Relaxed structures: F-43m YNiBi(110) on P42/nmc ZrO2(100)

2 cells of YNiBi(110) on 3 of ZrO2(100), with [001] along [011]; the film is strained by −0.9% and −3.1% in the plane and +1.6% along its normal. The learned potential PET-MAD placed the film on the substrate, for up to three pairs of terminations. DFT then relaxed up to 6 Å on each side of the interface, with the rest of the substrate held and the rest of the film rigid, and the same atoms of each slab alone.

The interface (20 Bi, 20 Ni, 66 O, 20 Y and 33 Zr atoms), relaxed in r2SCAN+rVV10:
159
Lattice="3.5958 5.2012 0 -7.1917 5.2012 0 0 0 56" pbc="T T F"
O -5.395 6.178 7.248
O -1.799 6.178 7.248
O 1.797 6.178 7.248
O -1.799 3.429 7.303
O 1.797 3.429 7.303
O -1.799 8.63 7.303
Zr 0 2.107 7.588
Zr -3.596 7.309 7.588
Zr 0 7.309 7.588
Zr -5.393 4.759 8.853
Zr -1.797 4.759 8.853
Zr 1.799 4.759 8.853
O 0.001 0.749 9.107
O -3.597 3.389 9.141
O -0.001 3.389 9.141
O -3.594 5.95 9.107
O 0.001 5.95 9.107
O -3.597 8.59 9.141
O -5.396 4.185 10.917
O -1.8 4.185 10.917
O 1.796 4.185 10.917
O -1.797 1.598 11.072
Zr 0.003 2.546 11.075
O -5.393 6.799 11.072
O -1.797 6.799 11.072
Zr -3.593 7.747 11.075
Zr 0.003 7.747 11.075
O 0 1.041 12.759
O -3.596 3.642 12.759
O 0 3.642 12.759
Zr -5.394 5.201 12.759
Zr -1.798 5.201 12.759
Zr 1.798 5.201 12.759
O -3.596 6.242 12.759
O 0 6.242 12.759
O -3.596 8.843 12.759
O -1.798 1.56 14.557
Zr -3.596 2.601 14.557
Zr 0 2.601 14.557
O -5.394 4.16 14.557
O -1.798 4.16 14.557
O 1.798 4.16 14.557
O -5.394 6.761 14.557
O -1.798 6.761 14.557
Zr -3.596 7.802 14.557
O 0 1.041 16.355
O -3.596 3.642 16.355
O 0 3.642 16.355
Zr -5.394 5.201 16.355
Zr -1.798 5.201 16.355
Zr 1.798 5.201 16.355
O -3.596 6.242 16.355
O 0 6.242 16.355
O -3.596 8.843 16.355
O -1.798 1.56 18.153
Zr -3.596 2.601 18.153
Zr 0 2.601 18.153
O -5.394 4.16 18.153
O -1.798 4.16 18.153
O 1.798 4.16 18.153
O -5.394 6.761 18.153
O -1.798 6.761 18.153
Zr -3.596 7.802 18.153
O 0 1.041 19.951
O -3.596 3.642 19.951
O 0 3.642 19.951
Zr -5.394 5.201 19.951
Zr -1.798 5.201 19.951
Zr 1.798 5.201 19.951
O -3.596 6.242 19.951
O 0 6.242 19.951
O -3.596 8.843 19.951
O -1.771 1.579 21.715
Zr 0.016 2.58 21.681
O -1.716 4.187 21.714
O -1.839 6.798 21.722
Zr 0.01 7.716 21.675
O -5.506 4.182 21.823
O 1.802 4.189 21.756
O -5.366 6.753 21.753
Zr -3.634 7.853 21.758
O -3.477 3.639 23.401
O -0.015 3.592 23.492
O -0.036 6.213 23.465
O 0.098 0.964 23.638
Zr -1.78 5.039 23.608
Zr -5.328 5.152 23.618
O -3.541 6.208 23.663
O -3.871 8.777 23.703
Zr 1.756 5.056 23.811
Zr 0.05 7.646 25.074
O -1.684 9.003 25.14
O -1.783 1.413 25.186
Zr -0.011 2.483 25.199
Zr -3.286 7.631 25.308
O -1.893 3.877 25.379
O -1.673 6.399 25.454
O 1.046 4.225 25.615
O -5.278 6.846 25.603
Y -1.772 4.792 27.38
Ni 0.848 4.287 27.539
Bi -3.64 9.796 27.779
Y -5.336 7.032 27.86
Ni -2.649 7.306 28.008
Bi 0.063 7.297 28.049
Bi -0.023 3.3 30.007
Bi -3.508 5.848 30.145
Y 1.812 5.834 30.104
Ni -2.641 3.352 30.198
Ni -6.26 5.923 30.208
Y -1.82 8.546 30.207
Y -1.737 4.622 32.445
Ni 0.944 4.621 32.426
Y -5.372 7.232 32.405
Bi 0.074 7.231 32.442
Ni -2.653 7.219 32.474
Bi -3.559 9.835 32.477
Bi 0.051 3.326 34.749
Bi -3.544 5.927 34.749
Y 1.828 5.916 34.749
Y -1.768 8.517 34.749
Ni -2.651 3.323 34.75
Ni -6.247 5.923 34.75
Y -1.768 4.616 37.058
Ni 0.945 4.623 37.059
Y -5.364 7.217 37.058
Ni -2.651 7.224 37.059
Bi 0.051 7.227 37.057
Bi -3.544 9.828 37.057
Ni -2.651 3.323 39.367
Bi 0.051 3.326 39.365
Ni -6.247 5.923 39.367
Bi -3.544 5.927 39.365
Y 1.828 5.916 39.366
Y -1.768 8.517 39.366
Y -1.768 4.616 41.674
Ni 0.945 4.623 41.675
Y -5.364 7.217 41.674
Ni -2.651 7.224 41.675
Bi 0.051 7.227 41.674
Bi -3.544 9.828 41.674
Ni -2.651 3.323 43.984
Bi 0.051 3.326 43.982
Ni -6.247 5.923 43.984
Bi -3.544 5.927 43.982
Y 1.828 5.916 43.983
Y -1.768 8.517 43.983
Y -1.768 4.62 46.306
Ni 0.947 4.627 46.317
Y -5.364 7.221 46.306
Ni -2.649 7.228 46.317
Bi 0.044 7.212 46.282
Bi -3.552 9.813 46.282
Ni -2.611 3.385 48.399
Ni -6.207 5.986 48.399
Y 1.829 5.917 48.57
Y -1.767 8.518 48.57
Bi 0.041 3.295 48.736
Bi -3.555 5.895 48.736

The strained slab of F-43m YNiBi(110) alone (20 Bi, 20 Ni and 20 Y atoms), relaxed in r2SCAN+rVV10:
60
Lattice="3.5958 5.2012 0 -7.1917 5.2012 0 0 0 34.56" pbc="T T F"
Bi 0.078 7.316 6.709
Bi -3.518 9.916 6.709
Y -1.743 4.722 6.953
Y -5.339 7.322 6.953
Ni 0.974 4.731 7.109
Ni -2.621 7.332 7.109
Ni -2.635 3.438 9.198
Bi 0.031 3.375 9.216
Ni -6.231 6.038 9.198
Bi -3.565 5.976 9.216
Y 1.812 5.985 9.172
Y -1.784 8.585 9.172
Y -1.77 4.697 11.512
Ni 0.937 4.696 11.519
Y -5.366 7.298 11.512
Ni -2.659 7.296 11.519
Bi 0.048 7.303 11.498
Bi -3.548 9.903 11.498
Ni -2.659 3.394 13.814
Bi 0.043 3.397 13.812
Ni -6.255 5.995 13.814
Bi -3.553 5.998 13.812
Y 1.82 5.987 13.813
Y -1.776 8.588 13.813
Y -1.776 4.687 16.121
Ni 0.937 4.694 16.122
Y -5.372 7.288 16.121
Ni -2.659 7.295 16.122
Bi 0.043 7.298 16.121
Bi -3.553 9.899 16.121
Ni -2.659 3.394 18.43
Bi 0.043 3.397 18.429
Ni -6.255 5.995 18.43
Bi -3.553 5.998 18.429
Y 1.82 5.987 18.429
Y -1.776 8.588 18.429
Y -1.776 4.687 20.738
Ni 0.937 4.694 20.739
Y -5.372 7.288 20.738
Ni -2.659 7.295 20.739
Bi 0.043 7.298 20.737
Bi -3.553 9.899 20.737
Ni -2.659 3.394 23.047
Bi 0.043 3.397 23.046
Ni -6.255 5.995 23.047
Bi -3.553 5.998 23.046
Y 1.82 5.987 23.046
Y -1.776 8.588 23.046
Bi 0.036 7.283 25.346
Bi -3.56 9.884 25.346
Y -1.776 4.691 25.37
Ni 0.939 4.698 25.38
Y -5.372 7.292 25.37
Ni -2.657 7.299 25.38
Ni -2.62 3.456 27.462
Ni -6.216 6.056 27.462
Y 1.821 5.988 27.634
Y -1.775 8.588 27.634
Bi 0.032 3.366 27.799
Bi -3.563 5.966 27.799
